Relaxed structures from a DFT study of Be on Ga's site at the Ga core of the 90° Shockley partial in GaAs (F-43m)

They can include metastable forms and reference structures, such as a clean host or a free molecule. Learned potentials proposed many of the starting structures, and made any amorphous part.

The defect in the dipole's cell (As288BeGa287, charge -1), relaxed in r2SCAN:
576
Lattice="19.6274 -19.6999 0.0151 21.968 19.6999 -0.0305 0 0 16.0337" pbc="T T T"
As 20.442 -16.824 0.012
Ga 22.741 -15.999 0.019
As 15.682 -13.529 0.01
As 22.631 -13.542 0.008
Ga 18.007 -12.71 0.011
Ga 24.919 -12.689 0.008
As 10.982 -10.245 0.022
As 17.973 -10.249 0.008
Ga 20.295 -9.436 0.006
As 20.327 -6.977 0.006
As 27.204 -7.004 0.002
Ga 22.645 -6.155 0.003
Ga 29.504 -6.209 0.02
Ga 8.598 -6.101 0.018
Ga 15.707 -6.134 0.001
As 22.766 -3.693 0.001
As 29.561 -3.748 0.012
As 8.507 -3.646 0.02
Ga 3.811 -2.859 0.015
Ga 18.191 -2.866 0.001
Ga 25.085 -2.866 -0.007
As 18.532 -0.422 0.001
Ga 1.109 0.417 0.022
As 35.445 2.829 0.003
As 21.138 2.871 -0.004
As 14.342 3.007 0.002
Ga 16.623 3.75 0.004
Ga 23.467 3.708 -0.007
Ga 37.759 3.713 -0.012
As 30.602 6.11 0.03
As 16.706 6.185 0.007
As 23.58 6.164 -0.003
Ga 18.997 6.989 -0.002
Ga 25.909 6.98 0.002
Ga 32.939 6.966 0
As 12.13 9.4 -0.012
As 19.02 9.436 0.003
As 25.947 9.441 -0.002
Ga 14.423 10.196 0.026
Ga 21.315 10.265 -0.006
Ga 28.272 10.269 0.011
As 21.278 12.72 -0.01
As 28.248 12.733 -0.006
Ga 16.683 13.46 -0.009
Ga 23.581 13.547 -0.012
As 23.472 16.002 -0.022
Ga 18.846 16.799 -0.021
As 3.448 -0.411 0.079
Ga 7.906 0.41 0.058
Ga 30.585 3.624 0.085
As 14.401 12.638 0.068
Ga 31.869 -3.019 0.215
Ga 13.858 0.628 0.28
As 32.427 -0.628 0.723
Ga 11.613 0.688 1.325
As 34.72 -0.616 1.742
Ga 12.181 -6.038 1.945
As 12.242 -3.558 1.858
As 28.79 -0.475 1.948
Ga 24.325 0.427 1.932
As 16.984 -16.815 2.011
Ga 19.293 -15.986 2.015
As 19.175 -13.533 2.012
As 26.058 -13.516 1.988
Ga 14.475 -12.74 2.016
Ga 21.485 -12.719 2.011
As 14.469 -10.257 2.01
As 21.444 -10.263 2.007
As 28.311 -10.287 1.995
Ga 30.611 -9.522 2.005
Ga 9.818 -9.379 2.03
Ga 16.806 -9.431 2.014
Ga 23.749 -9.44 2.008
As 30.604 -7.09 2.008
As 16.843 -6.963 2.019
As 23.772 -6.985 2.005
As 9.83 -6.888 2.017
Ga 19.181 -6.152 2.012
Ga 26.077 -6.181 2.001
As 5.027 -3.662 2.027
As 19.308 -3.691 2.016
As 26.167 -3.721 1.998
Ga 35.102 -3.037 2.008
Ga 21.644 -2.858 2.001
Ga 28.469 -2.935 2.013
Ga 14.685 -2.8 1.98
As 21.972 -0.409 1.984
Ga 17.492 0.412 2.03
Ga 39.272 0.432 1.971
As 4.261 2.875 2.006
As 17.709 2.869 2.005
As 24.635 2.874 1.987
As 10.896 2.962 2.015
Ga 34.155 3.578 2.008
Ga 6.533 3.737 2.008
Ga 20.01 3.697 2.003
Ga 27.006 3.673 1.997
Ga 13.153 3.803 1.976
As 27.087 6.143 2
As 34.102 6.079 1.995
As 13.26 6.227 2.009
As 20.124 6.153 2.003
Ga 8.734 6.97 1.992
Ga 15.558 6.973 2.011
Ga 22.43 6.988 2.002
Ga 29.435 6.951 2.041
As 15.576 9.412 2.026
As 22.47 9.446 2.001
As 29.463 9.438 2.014
Ga 17.862 10.235 2.008
Ga 24.784 10.276 2.001
As 17.828 12.685 2.007
As 24.761 12.736 1.996
Ga 20.111 13.523 1.996
Ga 27.08 13.579 2.001
As 20.002 15.977 1.983
Ga 22.282 16.818 1.98
As 21.956 19.274 1.985
Ga 32.886 -6.31 2.115
Ga 7.347 -2.772 2.067
As 15.202 -0.392 2.059
Ga 4.655 0.429 2.067
As 31.707 2.775 2.137
As 32.852 -3.876 2.238
As 7.037 -0.323 2.208
Ga 31.033 0.398 2.453
As 11.745 -0.343 3.637
Ga 11.196 -2.726 3.918
As 38.073 -0.43 3.913
Ga 27.645 0.406 3.903
Ga 35.691 0.416 3.88
Be 9.855 3.81 3.919
As 9.849 6.064 3.939
As 20.444 -16.823 4.017
Ga 22.742 -16.001 4.021
As 15.678 -13.541 4.015
As 22.627 -13.548 4.013
Ga 18.005 -12.718 4.014
Ga 24.926 -12.735 4.005
As 10.983 -10.255 4.027
As 17.975 -10.259 4.013
As 24.87 -10.284 4.007
Ga 27.169 -9.492 3.997
Ga 13.307 -9.38 4.006
Ga 20.296 -9.443 4.011
As 27.159 -7.054 4.005
As 20.331 -6.985 4.01
As 13.326 -6.892 3.984
Ga 29.467 -6.34 4.01
Ga 22.644 -6.156 4.007
Ga 15.684 -6.104 4.021
Ga 8.675 -5.987 4.027
As 29.459 -3.922 4
As 36.232 -3.772 4.031
As 22.762 -3.699 4.003
As 15.78 -3.639 4.03
As 8.703 -3.483 4.031
Ga 3.784 -2.872 4.019
Ga 25.075 -2.878 3.998
Ga 18.161 -2.847 4.017
As 3.445 -0.42 4.017
As 25.347 -0.422 3.973
Ga 1.129 0.422 3.994
Ga 14.044 0.404 4.047
Ga 20.868 0.421 4.022
As 28.147 2.831 4.024
As 14.27 2.873 3.958
As 21.151 2.872 4.003
As 35.416 2.86 3.996
As 7.738 3.069 3.98
Ga 16.562 3.678 4.002
Ga 23.481 3.704 3.995
Ga 37.756 3.701 3.978
As 16.675 6.134 4.011
As 23.594 6.166 4
Ga 12.081 6.977 4.002
Ga 18.971 6.957 4.005
Ga 25.923 6.992 4.002
Ga 32.941 6.952 4.008
As 12.118 9.415 4.009
As 19.007 9.411 4.006
As 25.969 9.462 4.001
Ga 14.423 10.175 4.037
Ga 21.303 10.25 4.005
Ga 28.3 10.31 4.01
As 21.269 12.706 4
As 28.308 12.793 4
Ga 16.68 13.474 4.019
Ga 23.57 13.535 3.996
As 23.454 15.988 3.987
Ga 18.846 16.817 3.98
As 18.52 -0.404 4.073
Ga 30.568 3.616 4.132
As 30.596 6.103 4.073
As 14.416 12.61 4.078
Ga 31.668 -3.046 4.242
Ga 8.087 0.66 4.282
As 31.153 -0.64 4.77
Ga 10.32 0.663 5.324
As 28.85 -0.623 5.762
As 10.858 3.022 5.768
As 34.775 -0.48 5.927
Ga 39.25 0.42 5.928
Ga 8.739 6.957 5.913
As 16.961 -16.823 6.016
Ga 19.278 -15.997 6.019
As 19.165 -13.541 6.021
As 26.058 -13.517 6.02
Ga 14.511 -12.698 6.019
Ga 21.478 -12.728 6.017
As 21.436 -10.271 6.017
As 28.313 -10.292 5.993
As 14.487 -10.23 6.006
Ga 23.74 -9.45 6.007
Ga 30.605 -9.497 6.024
Ga 9.818 -9.383 6.03
Ga 16.821 -9.422 6.015
As 30.601 -7.063 6.037
As 16.857 -6.962 6.01
As 23.757 -6.998 6.012
As 9.829 -6.893 6.029
Ga 19.191 -6.152 6.013
Ga 26.063 -6.21 6.01
Ga 12.177 -6.042 6.009
As 26.128 -3.761 6.01
As 5.003 -3.69 6.014
As 19.318 -3.696 6.009
As 12.23 -3.557 6.007
Ga 28.425 -3.029 5.985
Ga 21.653 -2.864 6.009
Ga 35.075 -2.946 6.018
Ga 7.309 -2.789 6.01
As 21.987 -0.417 6.017
Ga 24.304 0.438 5.997
As 4.26 2.878 6.003
As 17.689 2.864 6.01
As 24.618 2.884 6.008
Ga 6.543 3.735 5.962
Ga 13.166 3.693 5.961
Ga 20.005 3.685 6.004
Ga 26.974 3.702 6.002
Ga 34.235 3.694 6.038
As 20.119 6.145 6.008
As 13.249 6.151 5.982
As 27.076 6.163 6.013
As 34.155 6.157 6.011
Ga 15.539 6.949 6.015
Ga 22.429 6.976 6.004
Ga 29.42 6.979 6.049
As 15.569 9.393 6.037
As 22.467 9.435 6.006
As 29.457 9.456 6.022
Ga 17.86 10.216 6.011
Ga 24.781 10.261 6.005
As 17.835 12.664 6.01
As 24.751 12.72 5.999
Ga 20.112 13.528 6.002
Ga 27.067 13.557 5.997
As 20.003 15.987 5.989
Ga 22.286 16.827 5.989
As 21.974 19.287 5.964
Ga 32.894 -6.298 6.091
Ga 14.642 -2.775 6.057
As 6.762 -0.383 6.08
Ga 4.479 0.417 6.052
Ga 17.319 0.419 6.071
As 32.864 -3.861 6.172
As 14.928 -0.328 6.197
As 31.907 2.827 6.152
Ga 32.548 0.444 6.459
As 10.207 -0.365 7.626
Ga 10.816 -2.749 7.909
As 25.506 -0.422 7.939
Ga 27.897 0.419 7.897
Ga 35.928 0.392 7.883
Ga 9.894 3.755 7.87
As 20.442 -16.824 8.023
Ga 22.742 -16 8.015
As 15.682 -13.529 8.027
As 22.631 -13.542 8.021
Ga 18.007 -12.71 8.027
Ga 24.92 -12.69 8.004
As 10.982 -10.245 8.038
As 17.973 -10.249 8.025
As 24.882 -10.244 8.013
Ga 27.191 -9.458 7.994
Ga 13.317 -9.409 8.015
Ga 20.295 -9.436 8.021
As 20.327 -6.976 8.023
As 27.204 -7.004 8.013
As 13.357 -6.937 7.991
Ga 22.645 -6.155 8.018
Ga 29.504 -6.209 8.033
Ga 8.598 -6.101 8.033
Ga 15.707 -6.135 8.018
As 36.225 -3.796 8.004
As 15.833 -3.681 8.013
As 22.765 -3.693 8.017
As 29.56 -3.748 8.028
As 8.506 -3.646 8.03
Ga 3.811 -2.859 8.029
Ga 18.192 -2.867 8.018
Ga 25.085 -2.866 8.01
As 18.533 -0.423 8.017
As 38.224 -0.435 7.965
Ga 1.109 0.417 8.037
Ga 20.852 0.422 8.001
As 35.445 2.829 8.02
As 7.636 2.886 7.986
As 21.138 2.871 8.012
As 28.184 2.859 7.983
As 14.338 2.999 7.991
Ga 16.62 3.745 8.01
Ga 23.468 3.708 8.01
Ga 37.759 3.713 8.004
As 30.602 6.11 8.047
As 9.837 6.195 7.952
As 16.704 6.181 8.019
As 23.58 6.164 8.014
Ga 12.132 6.965 7.982
Ga 18.995 6.987 8.014
Ga 25.909 6.98 8.019
Ga 32.939 6.966 8.017
As 12.13 9.401 8
As 19.019 9.435 8.018
As 25.947 9.441 8.015
Ga 14.423 10.197 8.04
Ga 21.315 10.264 8.01
Ga 28.272 10.27 8.027
As 21.278 12.72 8.007
As 28.248 12.733 8.01
Ga 16.683 13.461 8.007
Ga 23.581 13.547 8.004
As 23.473 16.002 7.994
Ga 18.846 16.799 7.996
As 3.449 -0.411 8.091
Ga 7.914 0.413 8.067
Ga 30.585 3.624 8.102
As 14.401 12.639 8.084
Ga 31.869 -3.019 8.231
Ga 13.883 0.617 8.289
As 32.426 -0.627 8.739
Ga 11.639 0.613 9.325
As 34.72 -0.615 9.759
As 12.241 -3.558 9.868
Ga 24.326 0.426 9.95
As 10.964 2.935 9.893
As 16.986 -16.814 10.027
Ga 19.296 -15.985 10.029
As 19.175 -13.533 10.028
As 26.049 -13.51 10.001
Ga 14.475 -12.74 10.033
Ga 21.485 -12.719 10.023
As 14.469 -10.257 10.027
As 21.445 -10.263 10.023
As 28.307 -10.267 10.003
Ga 30.615 -9.518 10.014
Ga 9.818 -9.379 10.046
Ga 16.806 -9.431 10.032
Ga 23.749 -9.439 10.02
As 30.604 -7.087 10.024
As 16.843 -6.963 10.037
As 23.772 -6.985 10.021
As 9.83 -6.888 10.033
Ga 19.181 -6.152 10.029
Ga 26.078 -6.184 10.014
Ga 12.181 -6.038 9.96
As 5.026 -3.664 10.042
As 19.308 -3.691 10.034
As 26.168 -3.723 10.014
Ga 35.103 -3.036 10.024
Ga 21.644 -2.858 10.019
Ga 28.469 -2.935 10.029
Ga 14.685 -2.805 9.997
As 28.789 -0.475 9.965
As 21.971 -0.409 10.002
Ga 17.498 0.411 10.049
Ga 39.272 0.433 9.988
As 4.245 2.873 10.013
As 17.707 2.869 10.016
As 24.634 2.874 10.004
Ga 34.156 3.579 10.025
Ga 6.505 3.748 9.965
Ga 20.009 3.697 10.018
Ga 27.006 3.673 10.014
Ga 13.207 3.812 9.979
As 27.087 6.143 10.017
As 34.102 6.079 10.012
As 13.266 6.233 10.013
As 20.124 6.153 10.019
Ga 8.711 6.999 9.952
Ga 15.567 6.977 10.025
Ga 22.43 6.987 10.019
As 15.578 9.415 10.041
As 22.47 9.446 10.017
As 29.463 9.438 10.031
Ga 17.865 10.237 10.024
Ga 24.784 10.275 10.018
As 17.829 12.686 10.023
As 24.76 12.736 10.012
Ga 20.113 13.523 10.012
Ga 27.079 13.577 10.017
As 20.003 15.977 10
Ga 22.283 16.818 9.997
As 21.957 19.275 10.001
Ga 32.887 -6.308 10.13
Ga 7.348 -2.782 10.078
As 15.21 -0.397 10.08
Ga 4.653 0.425 10.079
Ga 29.435 6.951 10.057
As 7.037 -0.332 10.213
As 31.708 2.775 10.155
As 32.852 -3.874 10.255
Ga 31.033 0.398 10.469
As 11.753 -0.355 11.655
Ga 11.196 -2.742 11.932
As 38.074 -0.428 11.93
Ga 27.645 0.406 11.92
Ga 35.692 0.417 11.896
Ga 9.863 3.794 11.938
As 20.444 -16.823 12.034
Ga 22.74 -15.997 12.036
As 15.679 -13.54 12.032
As 22.624 -13.546 12.03
Ga 18.006 -12.719 12.031
Ga 24.919 -12.729 12.022
As 10.983 -10.255 12.043
As 17.976 -10.259 12.03
As 24.868 -10.281 12.024
Ga 27.165 -9.488 12.014
Ga 13.307 -9.379 12.023
Ga 20.297 -9.444 12.027
As 27.159 -7.051 12.022
As 20.331 -6.985 12.027
As 13.325 -6.891 12.001
Ga 29.467 -6.34 12.028
Ga 22.645 -6.157 12.023
Ga 15.684 -6.104 12.039
Ga 8.675 -5.991 12.044
As 29.459 -3.922 12.017
As 36.234 -3.769 12.048
As 22.762 -3.7 12.019
As 15.78 -3.639 12.049
As 8.701 -3.486 12.047
Ga 3.785 -2.873 12.035
Ga 25.077 -2.88 12.015
Ga 18.162 -2.846 12.035
As 3.445 -0.419 12.032
As 25.347 -0.424 11.99
Ga 1.129 0.422 12.01
Ga 20.869 0.421 12.04
As 28.148 2.831 12.041
As 14.279 2.869 11.972
As 21.148 2.873 12.02
As 35.418 2.86 12.013
As 7.576 2.998 12.003
Ga 16.572 3.68 12.018
Ga 23.48 3.704 12.012
Ga 37.759 3.701 11.995
As 16.677 6.136 12.028
As 9.845 6.227 11.957
As 23.593 6.166 12.017
Ga 12.136 7.007 12.018
Ga 18.974 6.958 12.022
Ga 25.923 6.992 12.018
Ga 32.941 6.952 12.025
As 12.127 9.437 12.025
As 19.008 9.412 12.023
As 25.969 9.461 12.017
Ga 21.304 10.25 12.021
Ga 28.3 10.309 12.027
As 21.269 12.707 12.017
As 28.307 12.792 12.016
Ga 16.684 13.479 12.035
Ga 23.571 13.535 12.013
As 23.455 15.989 12.003
Ga 18.848 16.819 11.997
As 18.521 -0.404 12.094
Ga 14.053 0.396 12.068
Ga 30.568 3.616 12.149
As 30.596 6.103 12.09
Ga 14.434 10.188 12.054
As 14.419 12.619 12.095
Ga 31.668 -3.046 12.259
Ga 8.075 0.61 12.304
As 31.153 -0.64 12.787
Ga 10.31 0.605 13.355
As 28.85 -0.623 13.779
As 34.775 -0.479 13.944
Ga 39.251 0.421 13.945
As 10.933 2.927 13.935
As 16.964 -16.823 14.034
Ga 19.281 -15.997 14.039
As 19.165 -13.541 14.039
As 26.048 -13.508 14.042
Ga 14.511 -12.697 14.036
Ga 21.478 -12.728 14.038
As 21.436 -10.27 14.035
As 28.31 -10.271 14.02
As 14.487 -10.23 14.023
Ga 30.61 -9.494 14.048
Ga 9.818 -9.383 14.047
Ga 16.821 -9.422 14.032
Ga 23.74 -9.45 14.028
As 16.857 -6.963 14.027
As 23.758 -6.998 14.03
As 9.829 -6.893 14.046
Ga 19.192 -6.152 14.03
Ga 26.064 -6.213 14.03
Ga 12.177 -6.041 14.027
As 26.128 -3.763 14.028
As 5 -3.694 14.032
As 19.319 -3.696 14.026
As 12.228 -3.556 14.028
Ga 28.426 -3.029 14.003
Ga 21.654 -2.864 14.026
Ga 35.076 -2.945 14.035
Ga 7.309 -2.803 14.032
As 21.988 -0.417 14.034
Ga 24.305 0.438 14.014
As 4.241 2.878 14.03
As 17.686 2.866 14.032
As 24.618 2.884 14.025
Ga 13.225 3.705 13.99
Ga 20.003 3.686 14.022
Ga 26.973 3.702 14.018
Ga 6.511 3.751 14.041
As 20.119 6.146 14.026
As 13.252 6.157 14.009
As 27.076 6.163 14.03
As 34.156 6.157 14.028
Ga 8.718 6.986 13.988
Ga 15.547 6.952 14.035
Ga 22.429 6.976 14.021
As 22.466 9.435 14.023
As 29.457 9.456 14.039
Ga 17.863 10.217 14.028
Ga 24.781 10.26 14.021
As 17.836 12.665 14.027
As 24.75 12.719 14.016
Ga 20.113 13.529 14.019
Ga 27.066 13.553 14.014
As 20.004 15.988 14.006
Ga 22.287 16.828 14.006
As 21.975 19.287 13.981
As 30.602 -7.06 14.055
Ga 32.896 -6.296 14.109
Ga 14.641 -2.772 14.075
As 6.752 -0.397 14.111
Ga 4.472 0.415 14.071
Ga 17.316 0.42 14.091
Ga 34.235 3.694 14.054
Ga 29.42 6.979 14.066
As 15.571 9.396 14.055
As 32.865 -3.86 14.189
As 14.922 -0.323 14.224
As 31.908 2.827 14.168
Ga 32.548 0.443 14.476
As 10.204 -0.368 15.669
Ga 10.819 -2.752 15.939
Ga 27.898 0.419 15.914
Ga 35.928 0.392 15.9
As 24.882 -10.242 16.034
Ga 27.191 -9.458 16.031
Ga 13.317 -9.408 16.032
As 13.356 -6.936 16.009
As 36.225 -3.796 16.021
As 15.832 -3.68 16.03
As 25.506 -0.422 15.955
As 38.224 -0.435 15.982
Ga 20.851 0.422 16.017
As 7.633 2.886 16.023
As 28.184 2.859 15.999
Ga 9.896 3.748 15.995
As 9.837 6.19 15.989
Ga 12.132 6.964 16.017
